Relaxed point defects in In3AlAs4 (P-43m)

Each is one defect in a periodic cell, named by the atoms that it adds and removes. Nearby atoms may have rearranged, and its site needn't be the most stable one. Unless it was free, the lattice is the bulk crystal's, which may come from another functional.

O in place of one As atom (Al6As23In18O, charge -1), loosely relaxed in r2SCAN+rVV10:
48
Lattice="-5.9717 -5.9717 5.9717 -5.9717 5.9717 5.9717 -5.9717 0 -11.9433" pbc="T T T"
As -7.429 -1.424 -10.467
In -9.012 -0.152 -8.804
As -7.415 1.419 -7.422
As -10.445 -1.657 -7.138
Al -5.917 -0.006 -6.048
In -8.957 3.029 -5.971
Al -11.914 -0.049 -5.941
Al -12.034 -5.742 -5.761
In -9.05 -3.456 -5.475
O -11.228 -4.57 -4.727
As -7.344 -1.48 -4.647
As -4.542 1.458 -4.578
As -10.497 1.433 -4.532
In -11.973 -3.19 -3.202
In -8.866 -0.045 -3.069
In -3.008 0.005 -3.022
In -11.902 3.041 -2.952
In -14.897 0.009 -2.896
As -10.379 4.771 -1.658
As -10.46 -1.579 -1.615
As -7.377 1.422 -1.451
As -4.511 -1.426 -1.419
As -13.335 1.464 -1.377
As -16.541 -1.28 -1.272
In -8.887 -3.019 -0.051
Al -11.866 -0.092 -0.134
In -8.949 3.09 -0.136
Al -5.944 0.021 0.032
As -10.469 1.448 1.315
As -13.333 -1.389 1.388
As -7.371 -1.444 1.435
As -7.385 4.544 1.423
As -4.532 1.413 1.551
In -14.903 0.455 2.577
In -8.935 0.04 2.938
In -11.948 -2.953 2.967
In -11.903 2.995 2.961
In -5.96 -2.971 3.07
In -5.951 3.068 3.076
As -7.463 -4.543 4.535
As -10.5 -1.402 4.528
As -13.295 1.399 4.522
As -7.367 1.415 4.561
In -9 -3.002 5.982
Al -11.903 0.017 5.997
In -8.942 2.968 6
As -7.434 -1.443 7.412
As -10.494 1.431 7.469

O in place of one As atom (Al6As23In18O, charge -3), loosely relaxed in r2SCAN+rVV10:
48
Lattice="-5.9717 -5.9717 5.9717 -5.9717 5.9717 5.9717 -5.9717 0 -11.9433" pbc="T T T"
As -7.367 -1.35 -10.531
In -8.991 -0.118 -8.825
As -7.441 1.45 -7.422
As -10.397 -1.667 -7.198
Al -6.055 -0.039 -6.014
Al -11.885 -0.13 -5.927
In -8.939 3.03 -5.943
In -9.108 -3.638 -5.541
O -11.249 -4.451 -5.312
As -7.473 -1.5 -4.602
As -4.637 1.475 -4.627
As -10.498 1.429 -4.538
As -13.164 -1.663 -4.443
In -11.522 -3.594 -3.144
In -3.119 -0.014 -3.123
In -6.008 -2.941 -2.972
In -14.765 -0.113 -3.007
In -8.932 -0.029 -2.974
In -11.911 3.027 -2.989
As -10.449 4.708 -1.552
As -10.56 -1.466 -1.484
As -16.489 -1.353 -1.402
As -4.53 -1.422 -1.406
As -7.373 1.445 -1.428
As -13.358 1.452 -1.445
In -9.002 3.037 -0.093
In -8.949 -2.916 -0.01
Al -11.938 -0.025 -0.033
Al -5.943 0.039 0.032
As -10.519 1.469 1.414
As -7.404 4.513 1.42
As -7.35 -1.406 1.466
As -13.484 -1.267 1.503
As -4.496 1.415 1.491
In -15.122 0.656 2.816
In -12.01 -2.912 2.936
In -5.918 -2.99 3.043
In -8.956 0.038 2.987
In -5.94 2.998 3.034
As -7.559 -4.554 4.359
As -10.503 -1.435 4.565
As -7.35 1.384 4.592
As -13.329 1.456 4.614
Al -6.066 -5.774 5.863
In -8.888 -2.987 5.99
Al -11.912 0.013 6.004
In -8.905 2.992 6.004
As -10.432 1.392 7.449

O in place of one As atom (Al6As23In18O, charge -2, atomic moments summing to 0.6 μB), loosely relaxed in r2SCAN+rVV10:
48
Lattice="-5.9717 -5.9717 5.9717 -5.9717 5.9717 5.9717 -5.9717 0 -11.9433" pbc="T T T"
In -8.989 -0.101 -8.835
As -7.404 1.449 -7.431
As -10.428 -1.626 -7.2
Al -6.029 -0.03 -6.006
Al -11.905 -0.087 -5.922
In -8.936 3.037 -5.95
In -9.139 -3.507 -5.566
O -11.166 -4.558 -5.144
As -7.452 -1.508 -4.596
As -4.628 1.488 -4.601
As -13.199 -1.613 -4.452
As -10.505 1.441 -4.528
In -11.575 -3.466 -3.163
In -3.093 0.009 -3.087
In -5.985 -2.962 -2.972
In -14.793 -0.091 -2.976
In -8.93 -0.032 -2.994
In -11.93 3.046 -2.972
As -10.449 4.723 -1.559
As -10.529 -1.484 -1.486
As -16.497 -1.353 -1.387
As -4.529 -1.418 -1.413
As -7.385 1.447 -1.442
As -13.372 1.458 -1.403
In -8.981 3.058 -0.097
In -8.924 -2.951 -0.011
Al -11.931 -0.028 -0.036
Al -5.951 0.039 0.022
As -1.419 -1.363 1.419
As -10.5 1.469 1.392
As -7.403 4.537 1.428
As -7.359 -1.41 1.458
As -13.476 -1.26 1.489
As -4.517 1.42 1.501
In -15.107 0.608 2.791
In -5.928 -2.979 3.039
In -12.006 -2.891 2.959
In -8.949 0.04 2.981
In -5.958 3.014 3.038
As -7.526 -4.537 4.412
As -10.495 -1.42 4.565
As -13.316 1.433 4.6
As -7.364 1.401 4.589
Al -6.05 -5.791 5.915
In -8.912 -2.986 6.004
Al -11.9 0.02 6.016
In -8.926 2.991 6.003
As -10.436 1.401 7.466

O in place of one As atom (Al6As23In18O, atomic moments summing to 0.5 μB), loosely relaxed in r2SCAN+rVV10:
48
Lattice="-5.9717 -5.9717 5.9717 -5.9717 5.9717 5.9717 -5.9717 0 -11.9433" pbc="T T T"
As -7.344 -1.362 -10.502
In -8.964 -0.076 -8.887
As -7.362 1.42 -7.441
As -10.503 -1.534 -7.298
Al -11.929 -0.014 -5.956
Al -5.98 -0.025 -5.978
In -8.94 3.003 -6.004
Al -11.807 -5.743 -5.764
In -9.121 -3.227 -5.76
O -10.791 -4.643 -4.694
As -7.437 -1.497 -4.57
As -13.326 -1.499 -4.548
As -10.501 1.436 -4.537
As -4.562 1.439 -4.53
In -11.816 -3.201 -3.19
In -14.888 -0.05 -2.974
In -8.936 -0.022 -2.996
In -2.974 0.017 -2.961
In -11.953 3.005 -2.965
As -10.514 -1.528 -1.523
As -10.487 4.644 -1.523
As -4.535 -1.422 -1.421
As -13.403 1.431 -1.395
As -7.395 1.435 -1.436
As -16.499 -1.324 -1.331
Al -11.93 -0.046 -0.064
In -8.942 3.051 -0.057
In -8.944 -3.011 -0.019
Al -5.96 0.021 0.025
As -13.415 -1.367 1.414
As -7.393 -1.445 1.424
As -10.494 1.439 1.362
As -7.388 4.576 1.429
As -4.538 1.435 1.508
In -15.079 0.236 2.761
In -5.967 -3.001 2.995
In -11.977 -2.941 2.977
In -8.944 0.022 2.958
In -11.928 2.979 2.976
In -5.965 3.057 3.044
As -10.505 -1.413 4.529
As -13.386 1.413 4.494
As -7.361 -4.544 4.594
As -7.38 1.43 4.55
In -8.975 -3.001 5.965
Al -11.925 0.026 5.959
In -8.907 3.024 5.979
As -10.462 1.435 7.408

O in place of one As atom (Al12As47In36O, charge +1), loosely relaxed in r2SCAN+rVV10:
96
Lattice="5.9717 11.9433 5.9717 5.9717 5.9717 -11.9433 -5.9717 11.9433 -5.9717" pbc="T T T"
Al 0.252 18.168 -17.651
O 1.325 19.246 -16.576
In 2.842 17.99 -15.061
As 4.532 13.367 -13.369
As 1.391 16.52 -13.432
As 4.474 19.335 -13.434
As 4.556 25.325 -13.35
In 2.976 14.954 -11.963
Al 5.942 17.9 -11.965
Al 5.965 11.939 -11.935
Al -0.008 17.901 -11.93
In 2.98 20.893 -11.942
Al 5.965 23.864 -11.94
As 4.57 10.453 -10.54
As 1.412 13.377 -10.505
As 7.39 13.375 -10.516
As -1.453 16.479 -10.508
As 4.52 16.497 -10.511
As 1.415 19.339 -10.52
As 7.396 19.328 -10.514
As 4.529 22.447 -10.514
As 7.383 25.313 -10.526
In 6.046 8.811 -9.099
In 3.013 11.925 -8.954
In 5.977 14.942 -8.961
In 5.959 20.884 -8.959
In 2.969 23.883 -8.964
In 8.941 23.889 -8.963
In 5.931 26.851 -8.971
In 8.96 11.972 -8.945
In -0.037 14.93 -8.911
In 2.962 17.916 -8.943
In 8.998 17.923 -8.904
As 4.584 7.362 -7.454
As 7.409 10.438 -7.489
As 1.421 10.51 -7.411
As 4.559 13.37 -7.41
As 1.409 16.487 -7.374
As 7.403 16.5 -7.392
As 4.529 19.334 -7.391
As 1.416 22.448 -7.407
As 7.386 22.461 -7.409
As 4.531 25.302 -7.393
As -1.493 13.337 -7.349
As 10.603 19.327 -7.297
In 3.019 8.956 -6.001
Al 0.001 11.931 -5.965
Al 5.989 11.906 -6.02
In 2.986 14.914 -5.975
In 9.022 14.998 -5.966
Al 5.958 17.906 -5.964
In 2.95 20.87 -5.968
In 8.938 20.883 -6.005
Al 5.957 23.87 -5.963
In -3.136 14.786 -5.888
Al -0.055 17.881 -5.943
As -1.497 10.549 -4.564
As 4.559 10.511 -4.556
As 7.431 13.376 -4.598
As 7.389 19.341 -4.552
As 1.429 7.402 -4.549
As 1.419 13.368 -4.548
As -1.524 16.412 -4.525
As 4.526 16.481 -4.543
As 10.611 16.594 -4.537
As 1.367 19.351 -4.502
As 4.518 22.439 -4.545
In 5.958 8.938 -2.979
In -0.028 8.977 -2.981
In 2.993 11.942 -3.001
In -0.005 14.922 -2.983
In 5.965 14.897 -3.015
In 2.971 17.916 -2.989
In 8.936 17.89 -2.998
In 5.96 20.888 -2.99
In 2.964 23.862 -2.995
In 2.974 5.949 -2.942
In -0.002 20.971 -2.91
As 1.388 4.479 -1.391
As 4.525 7.396 -1.404
As 1.426 10.522 -1.442
As 4.545 13.36 -1.434
As 1.42 16.477 -1.433
As 7.386 16.467 -1.445
As 4.544 19.331 -1.426
As 1.426 22.567 -1.32
In 2.975 8.969 0.016
Al 5.969 11.932 -0.002
In 2.977 14.912 -0.006
In 8.941 14.916 -0.004
Al 5.969 17.895 0
In 2.967 20.882 -0.029
As 4.54 10.528 1.445
As 7.382 13.367 1.428
As 4.523 16.486 1.428
In 5.924 14.903 2.979

O in place of one As atom (Al6As23In18O, charge +1), loosely relaxed in HSE06:
48
Lattice="-5.9717 -5.9717 5.9717 -5.9717 5.9717 5.9717 -5.9717 0 -11.9433" pbc="T T T"
As -7.302 -1.329 -10.508
In -8.965 -0.073 -8.921
As -7.37 1.397 -7.439
As -10.547 -1.51 -7.348
Al -11.939 0.005 -5.965
In -8.956 2.99 -6.026
In -9.085 -3.142 -5.898
Al -5.996 -0.031 -5.95
Al -11.683 -5.697 -5.7
O -10.601 -4.622 -4.624
As -7.471 -1.512 -4.538
As -10.505 1.436 -4.537
As -4.558 1.42 -4.502
In -11.878 -3.136 -3.13
In -8.949 0.002 -2.983
In -11.979 2.992 -2.979
In -2.944 0.017 -2.92
As -10.504 -1.521 -1.515
As -10.534 4.597 -1.486
As -4.535 -1.418 -1.415
As -13.426 1.395 -1.427
As -7.398 1.439 -1.433
As -16.492 -1.316 -1.327
Al -11.93 -0.031 -0.065
In -8.969 -3.017 0.003
Al -5.969 0.016 0.03
In -8.929 3.041 -0.033
As -7.407 -1.453 1.423
As -13.415 -1.387 1.379
As -10.495 1.438 1.369
As -7.391 4.59 1.432
As -4.549 1.442 1.508
In -15.054 0.077 2.836
In -5.992 -3.026 2.974
In -11.975 -2.947 2.982
In -8.946 0.015 2.961
In -11.913 2.983 2.974
In -5.975 3.067 3.045
As -10.51 -1.417 4.521
As -13.433 1.439 4.454
As -7.39 1.441 4.542
As -7.31 -4.547 4.645
Al -11.948 0.023 5.927
In -8.988 -3.02 5.95
In -8.889 3.049 5.975
As -7.367 -1.502 7.361
As -10.473 1.447 7.37
In -8.955 -0.067 8.927

O in place of one As atom (Al6As23In18O, atomic moments summing to 0.5 μB), loosely relaxed in HSE06:
48
Lattice="-5.9717 -5.9717 5.9717 -5.9717 5.9717 5.9717 -5.9717 0 -11.9433" pbc="T T T"
As -7.349 -1.365 -10.506
In -8.964 -0.079 -8.89
As -7.368 1.421 -7.441
As -10.503 -1.535 -7.298
Al -11.929 -0.012 -5.957
Al -5.982 -0.024 -5.98
In -8.944 3.004 -6.004
Al -11.808 -5.742 -5.763
In -9.111 -3.228 -5.765
O -10.8 -4.64 -4.693
As -7.436 -1.499 -4.567
As -13.331 -1.497 -4.549
As -10.501 1.439 -4.534
As -4.561 1.442 -4.534
In -11.829 -3.195 -3.184
In -14.891 -0.052 -2.971
In -8.936 -0.023 -2.998
In -2.976 0.021 -2.962
In -11.955 3.009 -2.965
As -10.508 -1.531 -1.527
As -10.486 4.641 -1.521
As -4.53 -1.422 -1.42
As -13.398 1.428 -1.397
As -7.397 1.435 -1.439
As -16.502 -1.329 -1.335
Al -11.924 -0.046 -0.064
In -8.938 3.053 -0.055
In -8.942 -3.008 -0.018
Al -5.959 0.021 0.025
As -13.412 -1.371 1.409
As -7.392 -1.443 1.428
As -10.49 1.443 1.364
As -7.389 4.578 1.434
As -4.532 1.433 1.507
In -15.069 0.229 2.764
In -5.967 -3.001 2.998
In -11.974 -2.941 2.978
In -8.944 0.021 2.961
In -11.925 2.982 2.976
In -5.964 3.053 3.04
As -10.504 -1.414 4.531
As -13.386 1.421 4.493
As -7.383 1.433 4.549
As -7.362 -4.547 4.59
In -8.973 -3.004 5.964
Al -11.928 0.028 5.958
In -8.913 3.019 5.983
As -10.465 1.431 7.416

O in place of one As atom (Al6As23In18O, charge -1), loosely relaxed in HSE06:
48
Lattice="-5.9717 -5.9717 5.9717 -5.9717 5.9717 5.9717 -5.9717 0 -11.9433" pbc="T T T"
As -7.449 -1.435 -10.463
In -9.017 -0.153 -8.792
As -7.426 1.422 -7.411
As -10.429 -1.664 -7.125
Al -5.912 -0.007 -6.062
In -8.971 3.035 -5.981
Al -11.912 -0.052 -5.944
Al -12.083 -5.721 -5.748
In -8.977 -3.474 -5.459
O -11.346 -4.545 -4.699
As -7.337 -1.47 -4.645
As -4.526 1.449 -4.593
As -10.492 1.435 -4.535
In -12.007 -3.199 -3.213
In -8.878 -0.053 -3.067
In -3.001 0.002 -3.023
In -11.898 3.043 -2.962
In -14.907 0.009 -2.887
As -10.365 4.757 -1.662
As -10.471 -1.589 -1.63
As -7.385 1.426 -1.46
As -4.506 -1.423 -1.418
As -13.319 1.461 -1.389
As -16.557 -1.276 -1.275
In -8.895 -2.999 -0.057
Al -11.862 -0.091 -0.14
In -8.948 3.087 -0.131
Al -5.948 0.029 0.03
As -10.471 1.448 1.315
As -13.315 -1.41 1.377
As -7.367 -1.444 1.438
As -7.383 4.542 1.425
As -4.526 1.412 1.55
In -14.816 0.416 2.622
In -8.931 0.039 2.941
In -11.887 3.009 2.948
In -11.931 -2.975 2.956
In -5.942 -2.967 3.075
In -5.946 3.063 3.072
As -7.475 -4.527 4.517
As -10.499 -1.406 4.518
As -13.273 1.434 4.534
As -7.372 1.418 4.559
In -9.003 -2.993 5.984
Al -11.902 0.016 5.993
In -8.951 2.962 6.001
As -7.448 -1.429 7.416
As -10.497 1.427 7.473

O in place of one As atom (Al6As23In18O, charge -3), loosely relaxed in HSE06:
48
Lattice="-5.9717 -5.9717 5.9717 -5.9717 5.9717 5.9717 -5.9717 0 -11.9433" pbc="T T T"
As -7.373 -1.356 -10.527
In -8.995 -0.117 -8.824
As -7.444 1.445 -7.418
As -10.395 -1.66 -7.192
Al -6.054 -0.04 -6.01
Al -11.891 -0.125 -5.926
In -8.938 3.027 -5.941
In -9.105 -3.645 -5.544
O -11.246 -4.461 -5.31
As -7.478 -1.502 -4.606
As -4.623 1.474 -4.631
As -10.502 1.431 -4.535
As -13.163 -1.661 -4.436
In -11.519 -3.607 -3.137
In -3.116 -0.017 -3.116
In -6.008 -2.937 -2.979
In -14.766 -0.114 -3.01
In -8.931 -0.03 -2.98
In -11.915 3.028 -2.983
As -10.45 4.707 -1.552
As -10.56 -1.462 -1.495
As -16.484 -1.359 -1.408
As -4.533 -1.424 -1.404
As -13.356 1.444 -1.447
As -7.38 1.457 -1.43
In -9.008 3.039 -0.088
In -8.952 -2.91 -0.021
Al -11.936 -0.028 -0.033
Al -5.949 0.045 0.03
As -10.522 1.466 1.419
As -7.404 4.519 1.416
As -7.353 -1.411 1.464
As -13.485 -1.269 1.502
As -4.494 1.42 1.489
In -15.102 0.653 2.824
In -12.008 -2.916 2.927
In -8.955 0.033 2.987
In -5.944 3.001 3.029
In -5.917 -2.981 3.051
As -7.558 -4.55 4.363
As -10.504 -1.443 4.555
As -7.355 1.39 4.588
As -13.32 1.465 4.616
Al -6.063 -5.78 5.864
In -8.886 -2.981 5.994
Al -11.903 0.014 6.001
In -8.91 2.993 6.006
As -10.436 1.398 7.458

O in place of one As atom (Al6As23In18O, charge -2, atomic moments summing to 0.6 μB), loosely relaxed in HSE06:
48
Lattice="-5.9717 -5.9717 5.9717 -5.9717 5.9717 5.9717 -5.9717 0 -11.9433" pbc="T T T"
As -7.388 -1.368 -10.521
In -8.984 -0.101 -8.837
As -7.403 1.444 -7.428
As -10.425 -1.616 -7.203
Al -6.029 -0.035 -6.002
In -8.934 3.038 -5.954
Al -11.908 -0.085 -5.922
In -9.136 -3.504 -5.575
O -11.164 -4.554 -5.152
As -7.459 -1.508 -4.592
As -4.62 1.484 -4.602
As -13.207 -1.61 -4.452
As -10.503 1.444 -4.53
In -11.582 -3.472 -3.168
In -3.092 0.006 -3.081
In -5.987 -2.96 -2.974
In -14.794 -0.091 -2.974
In -8.932 -0.031 -2.993
In -11.929 3.043 -2.967
As -10.449 4.719 -1.556
As -10.531 -1.486 -1.496
As -16.499 -1.359 -1.395
As -4.533 -1.42 -1.409
As -13.37 1.453 -1.401
As -7.39 1.456 -1.442
In -8.984 3.061 -0.088
In -8.932 -2.946 -0.015
Al -11.929 -0.034 -0.035
Al -5.956 0.043 0.023
As -10.503 1.468 1.397
As -7.403 4.544 1.427
As -7.36 -1.414 1.458
As -13.475 -1.267 1.49
As -4.512 1.421 1.501
In -15.09 0.601 2.801
In -5.927 -2.975 3.043
In -12.002 -2.897 2.953
In -8.948 0.037 2.98
In -5.961 3.012 3.031
As -7.524 -4.538 4.411
As -10.495 -1.423 4.559
As -13.311 1.443 4.608
As -7.368 1.405 4.585
Al -6.046 -5.79 5.917
In -8.914 -2.983 6
Al -11.894 0.022 6.015
In -8.928 2.994 6.005
As -10.437 1.406 7.473

Sn in place of one In atom (Al6As24In17Sn, charge -1), relaxed in r2SCAN+rVV10:
48
Lattice="-5.9717 -5.9717 5.9717 -5.9717 5.9717 5.9717 -5.9717 0 -11.9433" pbc="T T T"
As -7.372 -1.412 -10.509
In -8.946 -0.009 -8.893
As -7.366 1.37 -7.239
In -8.928 -2.922 -5.964
Al -5.924 -0.03 -5.852
In -8.906 3.026 -5.938
As -10.366 -4.603 -4.57
As -7.415 -1.409 -4.462
As -4.474 1.437 -4.5
As -10.456 1.458 -4.541
Sn -12.706 -3.721 -3.712
In -14.912 0.058 -2.953
In -5.992 2.944 -2.99
In -11.935 2.972 -3.001
In -9.085 -0.083 -2.879
In -2.952 -0.001 -2.933
As -10.783 -1.615 -1.615
As -7.415 -4.49 -1.364
As -4.552 -1.44 -1.43
As -7.438 1.401 -1.429
As -13.353 1.464 -1.395
As -10.524 4.532 -1.398
In -9.087 -2.874 -0.076
Al -11.878 -0.047 -0.055
Al -17.825 -0.023 -0.021
Al -5.981 0.005 0.001
In -8.94 2.992 0.014
As -7.442 -1.419 1.405
As -10.505 1.425 1.418
As -4.503 1.416 1.402
As -7.387 4.571 1.428
As -13.336 -1.393 1.464
In -5.949 2.973 2.915
In -6.011 -2.984 2.951
In -8.968 0.006 2.993
In -11.955 2.951 2.985
In -14.879 -0.016 3.077
As -10.559 -1.418 4.527
As -4.588 -1.439 4.543
As -7.398 1.478 4.5
As -4.507 4.499 4.494
As -7.366 -4.53 4.566
Al -5.937 0.112 5.937
In -8.938 -2.905 5.969
Al -11.937 0.036 5.98
In -8.934 3.011 5.978
As -7.374 -1.252 7.361
As -10.495 1.457 7.409

Sn in place of one In atom (Al12As48In35Sn, charge +1), relaxed in r2SCAN+rVV10:
96
Lattice="5.9717 11.9433 5.9717 5.9717 5.9717 -11.9433 -5.9717 11.9433 -5.9717" pbc="T T T"
In 3.007 17.908 -14.894
As 4.551 13.358 -13.358
As 1.434 16.478 -13.376
As 4.548 25.309 -13.362
In 2.996 14.925 -11.939
Al 0.031 17.906 -11.94
In 3.011 20.867 -11.925
As 4.522 10.512 -10.506
As 1.424 13.374 -10.521
As -1.432 16.501 -10.528
As 4.54 16.492 -10.514
As 1.425 19.347 -10.511
As 4.537 22.463 -10.512
Sn 5.972 8.957 -8.956
In -2.993 11.954 -8.959
In -0.002 14.936 -8.958
In 5.972 14.938 -8.957
In 2.991 17.92 -8.952
In 5.973 20.894 -8.957
In 2.985 23.892 -8.952
In 5.972 26.86 -8.955
In 2.964 11.97 -8.925
In 0.001 20.9 -8.944
As 4.536 7.407 -7.402
As 1.41 10.522 -7.404
As 7.42 10.509 -7.41
As -1.431 13.373 -7.395
As 4.552 13.378 -7.397
As 1.432 16.49 -7.406
As 7.403 16.493 -7.405
As 4.547 19.345 -7.395
As 1.431 22.462 -7.401
As 7.407 22.466 -7.405
As 4.552 25.309 -7.393
In 2.967 8.992 -5.957
Al -0.007 11.943 -5.961
Al 5.95 11.936 -5.967
In 2.984 14.932 -5.97
In 8.953 14.925 -5.98
In -2.964 14.963 -5.989
Al 0.013 17.915 -5.97
Al 5.964 17.902 -5.975
Al 11.919 17.906 -5.968
In 2.986 20.9 -5.971
In 8.938 20.869 -5.992
Al 5.972 23.874 -5.965
In 2.991 26.869 -5.976
As 1.428 7.402 -4.555
As 1.428 13.373 -4.551
As 7.399 13.36 -4.56
As 7.378 19.347 -4.55
As -1.441 10.516 -4.538
As 4.541 10.516 -4.532
As -4.532 13.382 -4.539
As -1.413 16.49 -4.54
As 4.538 16.487 -4.541
As 10.51 16.478 -4.54
As 1.426 19.353 -4.541
As 4.533 22.464 -4.538
In -2.981 5.978 -2.991
In 2.994 5.987 -2.988
In 0.002 8.952 -2.979
In 2.987 11.958 -2.981
In 0.016 14.928 -2.984
In 5.974 14.923 -2.995
In 2.988 17.923 -2.986
In 8.939 17.909 -3.018
In -0.001 20.905 -2.977
In 5.955 20.9 -2.985
As 1.432 4.547 -1.445
As 4.55 7.396 -1.42
As 1.435 10.515 -1.436
As -1.402 13.369 -1.422
As 4.556 13.372 -1.426
As 1.437 16.489 -1.432
As 7.411 16.489 -1.437
As 4.546 19.343 -1.421
As 1.43 22.474 -1.416
Al 0.028 5.965 0
In 2.994 8.961 -0.004
Al 0.014 11.929 0.007
Al 5.974 11.936 0.002
In 2.995 14.928 -0.004
Al 0.005 17.9 0.001
Al 5.976 17.908 -0.006
In 2.983 20.896 0.001
As 1.424 7.411 1.423
As 4.542 10.518 1.433
As 1.43 13.378 1.421
As 7.397 13.378 1.419
As 4.544 16.493 1.426
As 1.423 19.342 1.423
In 3.008 5.997 2.955
In 2.984 11.948 2.98
In 5.971 14.929 2.976
As 4.55 13.372 4.54

Sn in place of one In atom (Al6As24In17Sn, atomic moments summing to 0.6 μB), relaxed in HSE06:
48
Lattice="-5.9717 -5.9717 5.9717 -5.9717 5.9717 5.9717 -5.9717 0 -11.9433" pbc="T T T"
As -7.443 1.38 -7.382
In -8.96 -2.992 -5.991
Al -5.981 -0.019 -5.964
In -8.976 2.984 -5.975
As -10.487 -4.611 -4.596
As -7.414 -1.446 -4.542
As -10.531 1.424 -4.549
As -4.549 1.418 -4.545
Sn -11.936 -2.993 -2.997
In -5.976 -2.987 -2.978
In -8.96 0.005 -3.003
In -2.996 -0.02 -2.996
In -11.952 2.986 -2.996
In -5.976 2.976 -2.994
As -10.488 -1.386 -1.38
As -4.548 -1.434 -1.426
As -13.373 1.424 -1.442
As -7.409 1.427 -1.443
As -10.524 4.534 -1.436
In -8.956 -2.998 0.012
Al -11.954 0.014 0.02
Al -5.985 -0.007 -0.01
In -8.969 2.972 -0.012
As -13.377 -1.448 1.42
As -7.407 -1.432 1.431
As -10.522 1.437 1.437
As -4.551 1.418 1.411
As -7.417 4.531 1.412
In -5.983 -2.994 2.976
In -14.922 -0.028 2.987
In -8.97 -0.007 2.978
In -3.012 -0.024 2.964
In -5.982 2.974 2.96
As -7.414 -4.552 4.524
As -10.531 -1.432 4.528
As -4.558 -1.444 4.536
As -13.387 1.424 4.538
As -7.413 1.429 4.522
As -4.555 4.521 4.521
In -8.98 -3.002 5.942
Al -5.987 0.006 5.946
Al -5.988 5.945 5.938
Al -11.957 -0.006 5.965
In -8.966 2.971 5.963
As -7.451 -1.402 7.355
As -10.526 1.427 7.394
As -7.414 4.531 7.389
In -8.979 0.006 8.959

Sn in place of one In atom (Al6As24In17Sn, charge -1), relaxed in HSE06:
48
Lattice="-5.9717 -5.9717 5.9717 -5.9717 5.9717 5.9717 -5.9717 0 -11.9433" pbc="T T T"
As -7.373 -1.409 -10.502
In -8.946 -0.007 -8.896
As -7.367 1.374 -7.247
In -8.922 -2.93 -5.968
Al -5.934 -0.032 -5.856
In -8.911 3.021 -5.937
As -10.368 -4.599 -4.569
As -7.426 -1.41 -4.457
As -4.482 1.444 -4.513
As -10.456 1.451 -4.529
Sn -12.713 -3.731 -3.721
In -14.909 0.055 -2.959
In -11.935 2.971 -2.995
In -5.984 2.958 -2.992
In -9.088 -0.09 -2.865
In -2.96 0.006 -2.943
As -10.789 -1.625 -1.622
As -7.425 -4.488 -1.365
As -4.545 -1.432 -1.42
As -7.429 1.407 -1.44
As -13.346 1.45 -1.395
As -10.522 4.535 -1.403
In -9.09 -2.865 -0.082
Al -11.854 -0.049 -0.057
Al -17.832 -0.019 -0.018
Al -5.983 0.011 0.007
In -8.944 2.985 0.006
As -13.331 -1.392 1.449
As -7.434 -1.431 1.408
As -10.512 1.439 1.432
As -4.498 1.419 1.406
As -7.396 4.563 1.429
In -5.945 2.976 2.921
In -6.003 -2.981 2.964
In -8.965 0.003 2.984
In -11.957 2.965 2.999
In -14.877 -0.019 3.066
As -10.548 -1.413 4.528
As -7.402 1.479 4.497
As -7.372 -4.53 4.566
As -4.579 -1.436 4.551
Al -5.94 0.111 5.94
In -8.938 -2.911 5.969
Al -11.945 0.032 5.978
In -8.933 3.008 5.983
As -7.371 -1.263 7.361
As -10.502 1.455 7.409
As -10.475 -1.467 10.469

Si in place of one Al atom (Al5As24In18Si, charge -1), relaxed in r2SCAN+rVV10:
48
Lattice="-5.9717 -5.9717 5.9717 -5.9717 5.9717 5.9717 -5.9717 0 -11.9433" pbc="T T T"
As -7.382 -1.423 -10.482
In -8.929 0.036 -8.932
As -10.462 -1.424 -7.377
As -7.375 1.485 -7.392
Al -5.985 0.007 -5.978
In -8.939 2.991 -5.919
In -9.01 -3.037 -5.848
As -10.645 -4.654 -4.653
As -13.358 -1.424 -4.495
As -7.395 -1.425 -4.535
As -10.513 1.417 -4.532
As -4.557 1.438 -4.547
In -11.823 -3.017 -3.027
In -5.96 -2.971 -2.978
In -14.911 0.036 -2.963
In -8.936 0.007 -2.974
In -2.97 0.03 -2.982
In -11.895 3 -2.957
As -16.464 -1.415 -1.403
As -10.5 -1.412 -1.418
As -4.535 -1.426 -1.424
As -13.37 1.478 -1.403
As -7.391 1.454 -1.426
As -10.479 4.585 -1.422
In -8.956 -2.983 0.008
Al -11.953 0.006 -0.004
Al -5.977 -0.013 -0.015
In -8.961 2.996 0.006
As -7.392 -1.432 1.441
As -10.51 1.428 1.435
As -4.537 1.396 1.419
As -7.393 4.538 1.423
As -13.379 -1.385 1.466
In -14.985 0.129 2.941
In -11.934 -2.96 2.981
In -5.915 -2.956 2.993
In -8.944 0.004 2.996
In -5.929 2.984 2.981
As -13.368 1.445 4.542
As -7.39 1.426 4.546
As -7.376 -4.497 4.552
As -10.495 -1.43 4.559
Si -6.82 5.138 5.134
In -8.948 -2.975 6.022
Al -11.962 -0.016 5.963
Al -5.981 -0.019 5.965
In -8.958 2.976 6.009
As -10.534 1.399 7.403
